Relaxed surfaces of Sc3SbTe2 (Immm)

Miller indices refer to the conventional cell with roughly a = 4.2 Å, b = 5.9 Å, c = 12.6 Å. A slab's termination, or an adsorbate's site, needn't be the most stable one. Unless it was free, the lattice is the bulk crystal's, which may come from another functional.

A (010) slab (3 Sb, 9 Sc and 6 Te atoms), relaxed in r2SCAN:
18
Lattice="4.1581 0 0 0 12.5422 0 0 0 20.7743" pbc="T T F"
Te 2.079 2.098 7.271
Sb 2.079 6.271 7.29
Te 2.079 10.444 7.271
Sc 0 4.291 7.618
Sc 0 8.251 7.618
Sc 0 0 7.659
Sb 0 0 10.387
Sc 2.079 2.009 10.387
Te 0 4.152 10.387
Sc 2.079 6.271 10.387
Te 0 8.39 10.387
Sc 2.079 10.533 10.387
Sc 0 0 13.116
Sc 0 4.291 13.156
Sc 0 8.251 13.156
Te 2.079 2.098 13.504
Sb 2.079 6.271 13.484
Te 2.079 10.444 13.504

A (010) slab with O added as an adsorbate (1 O, 6 Sb, 18 Sc and 12 Te atoms), relaxed in r2SCAN with the first 24 atoms held:
37
Lattice="8.3161 0 0 0 12.5422 0 0 0 20.7743" pbc="T T F"
Te 2.079 2.098 6.021
Te 6.237 2.098 6.021
Sb 2.079 6.271 6.04
Sb 6.237 6.271 6.04
Te 2.079 10.444 6.021
Te 6.237 10.444 6.021
Sc 0 0 6.409
Sc 4.158 0 6.409
Sc 0 4.291 6.368
Sc 4.158 4.291 6.368
Sc 0 8.251 6.368
Sc 4.158 8.251 6.368
Sb 0 0 9.137
Sb 4.158 0 9.137
Sc 2.079 2.009 9.137
Sc 6.237 2.009 9.137
Te 0 4.152 9.137
Te 4.158 4.152 9.137
Sc 2.079 6.271 9.137
Sc 6.237 6.271 9.137
Te 0 8.39 9.137
Te 4.158 8.39 9.137
Sc 2.079 10.533 9.137
Sc 6.237 10.533 9.137
Sc 0 0 11.874
Sc 4.158 0 11.902
Sc 4.158 4.099 11.897
Sc 4.158 8.443 11.897
Sb 2.251 6.271 12.029
Sb 6.065 6.271 12.029
Te 2.035 2.098 12.285
Te 6.281 2.098 12.285
Te 2.035 10.444 12.285
Te 6.281 10.444 12.285
Sc 0 4.788 13.042
Sc 0 7.754 13.042
O 0 6.271 14.218

A (010) slab with O added as an adsorbate (1 O, 6 Sb, 18 Sc and 12 Te atoms), relaxed in r2SCAN with the first 24 atoms held:
37
Lattice="8.3161 0 0 0 12.5422 0 0 0 20.7743" pbc="T T F"
Te 2.079 2.098 6.021
Te 6.237 2.098 6.021
Sb 2.079 6.271 6.04
Sb 6.237 6.271 6.04
Te 2.079 10.444 6.021
Te 6.237 10.444 6.021
Sc 0 0 6.409
Sc 4.158 0 6.409
Sc 0 4.291 6.368
Sc 4.158 4.291 6.368
Sc 0 8.251 6.368
Sc 4.158 8.251 6.368
Sb 0 0 9.137
Sb 4.158 0 9.137
Sc 2.079 2.009 9.137
Sc 6.237 2.009 9.137
Te 0 4.152 9.137
Te 4.158 4.152 9.137
Sc 2.079 6.271 9.137
Sc 6.237 6.271 9.137
Te 0 8.39 9.137
Te 4.158 8.39 9.137
Sc 2.079 10.533 9.137
Sc 6.237 10.533 9.137
Sc 0.001 0 11.88
Sc 0 4.323 11.924
Sc 4.158 4.257 11.917
Sc 0 8.219 11.924
Sc 4.158 8.285 11.917
Te 2.027 2.152 12.171
Te 6.289 2.151 12.171
Sb 2.102 6.271 12.213
Sb 6.214 6.271 12.213
Te 2.027 10.39 12.171
Te 6.289 10.391 12.171
Sc 4.159 0 12.729
O 4.147 0 14.411

A (010) slab (6 Sb, 18 Sc and 12 Te atoms), relaxed in r2SCAN with the first 24 atoms held:
36
Lattice="8.3161 0 0 0 12.5422 0 0 0 20.7743" pbc="T T F"
Te 2.079 2.098 6.021
Te 6.237 2.098 6.021
Sb 2.079 6.271 6.04
Sb 6.237 6.271 6.04
Te 2.079 10.444 6.021
Te 6.237 10.444 6.021
Sc 0 0 6.409
Sc 4.158 0 6.409
Sc 0 4.291 6.368
Sc 4.158 4.291 6.368
Sc 0 8.251 6.368
Sc 4.158 8.251 6.368
Sb 0 0 9.137
Sb 4.158 0 9.137
Sc 2.079 2.009 9.137
Sc 6.237 2.009 9.137
Te 0 4.152 9.137
Te 4.158 4.152 9.137
Sc 2.079 6.271 9.137
Sc 6.237 6.271 9.137
Te 0 8.39 9.137
Te 4.158 8.39 9.137
Sc 2.079 10.533 9.137
Sc 6.237 10.533 9.137
Sc 0 0 11.867
Sc 4.158 0 11.867
Sc 0 4.278 11.907
Sc 4.158 4.295 11.906
Sc 4.158 8.247 11.906
Sc 0 8.264 11.907
Sb 2.074 6.271 12.226
Sb 6.242 6.271 12.226
Te 2.08 2.095 12.258
Te 6.236 2.095 12.258
Te 2.08 10.447 12.258
Te 6.236 10.447 12.258
